Relaxed crystal structures

Nb4AlC3 (P63/mmc), relaxed in PBEsol:
{"group": "P6_3/mmc", "cell": {"a": 3.121, "c": 24.132}, "sites": [["Nb", "4e", 0, 0, 0.1568], ["Nb", "4f", "1/3", "2/3", 0.055], ["Al", "2c", "1/3", "2/3", 0.25], ["C", "2a", 0, 0, 0], ["C", "4f", "1/3", "2/3", 0.6083]]}

TiNb2C2 (C2/c), relaxed in r2SCAN:
{"group": "C2/c", "cell": {"a": 5.373, "b": 9.43, "c": 5.378, "beta": 109.03}, "sites": [["Ti", "4e", 0, 0.0684, 0.25], ["Nb", "4e", 0, 0.4308, 0.25], ["Nb", "4e", 0, 0.7517, 0.25], ["C", "8f", 0.2457, 0.0829, 0.0015]]}

HfNb3Al2C2 (P3m1), relaxed in r2SCAN:
{"group": "P3m1", "cell": {"a": 3.135, "c": 14.084}, "sites": [["Hf", "1a", 0, 0, 0], ["Nb", "1a", 0, 0, 0.3264], ["Nb", "1b", "1/3", "2/3", 0.502], ["Nb", "1b", "1/3", "2/3", 0.819], ["Al", "1a", 0, 0, 0.6601], ["Al", "1b", "1/3", "2/3", 0.1682], ["C", "1c", "2/3", "1/3", 0.414], ["C", "1c", "2/3", "1/3", 0.9072]]}

HfNb3Al2C2 (P63/mmc), relaxed in r2SCAN:
{"group": "P6_3/mmc", "cell": {"a": 6.266, "c": 14.094}, "sites": [["Hf", "4f", "1/3", "2/3", 0.5938], ["Nb", "12k", 0.1674, 0.3348, 0.0875], ["Al", "2c", "1/3", "2/3", 0.25], ["Al", "6h", 0.8403, 0.6806, 0.25], ["C", "2a", 0, 0, 0], ["C", "6g", 0.5, 0, 0]]}
